Relaxed structures: Ima2 Sr2In2O5(100) on C2/m Al2O3(100)

1 cell of Sr2In2O5(100) on 2 of Al2O3(100), with [001] along [001]; the film is strained by −3.6% and −4.2% in the plane and +4.3% along its normal. The learned potential PET-MAD placed the film on the substrate, for up to three pairs of terminations. DFT then relaxed up to 6 Å on each side of the interface, with the rest of the substrate held and the rest of the film rigid, and the same atoms of each slab alone.

The strained slab of Ima2 Sr2In2O5(100) alone (12 In, 30 O and 12 Sr atoms), relaxed in r2SCAN+rVV10:
54
Lattice="0 5.6097 0 -5.8057 0 0 0 0 38.4" pbc="T T F"
In -2.506 5.29 6.766
O -1.846 1.506 6.867
O -1.211 4.018 7.621
O -3.85 5.257 8.348
Sr -3.064 2.779 8.583
Sr -0.28 0.289 8.708
O -1.747 1.353 10.392
O -4.646 1.819 10.383
In -3.439 0.094 10.491
O -2.182 4.105 10.585
In -0.502 2.977 10.788
O -5.082 4.587 11.031
Sr -3.413 2.93 12.381
Sr -0.78 0.11 12.484
O -3.118 0.291 12.933
O -1.013 3.105 12.935
O 0 0.605 14.795
In -0.313 2.699 14.795
O -4.133 3.416 14.794
In -3.819 5.511 14.794
O -3.115 0.297 16.654
O -1.014 3.108 16.653
Sr -0.707 0.067 17.145
Sr -3.421 2.888 17.14
O -4.983 1.508 18.652
O -4.932 4.309 18.656
In -3.51 0.127 18.928
In -0.607 2.93 18.927
O -2.035 1.509 19.202
O -2.074 4.319 19.201
Sr -0.517 0.085 20.716
Sr -3.607 2.879 20.713
O -3.916 0.3 21.203
O -0.215 3.096 21.2
O -1.23 0.611 23.062
In -0.917 2.706 23.062
O -2.902 3.41 23.063
In -3.215 5.504 23.062
O -3.917 0.303 24.921
O -0.212 3.102 24.921
Sr -0.518 0.083 25.408
Sr -3.61 2.872 25.412
O -2.099 4.294 26.823
O -2.025 1.522 26.892
In -3.48 0.132 27.123
In -0.597 2.942 27.304
O -4.915 4.351 27.438
O -4.909 1.535 27.482
Sr -3.348 2.942 28.903
Sr -0.607 0.068 29.215
O -1.003 3.102 29.366
O -3.075 0.18 29.512
In -3.79 0.15 31.376
O -5.692 0.186 31.63
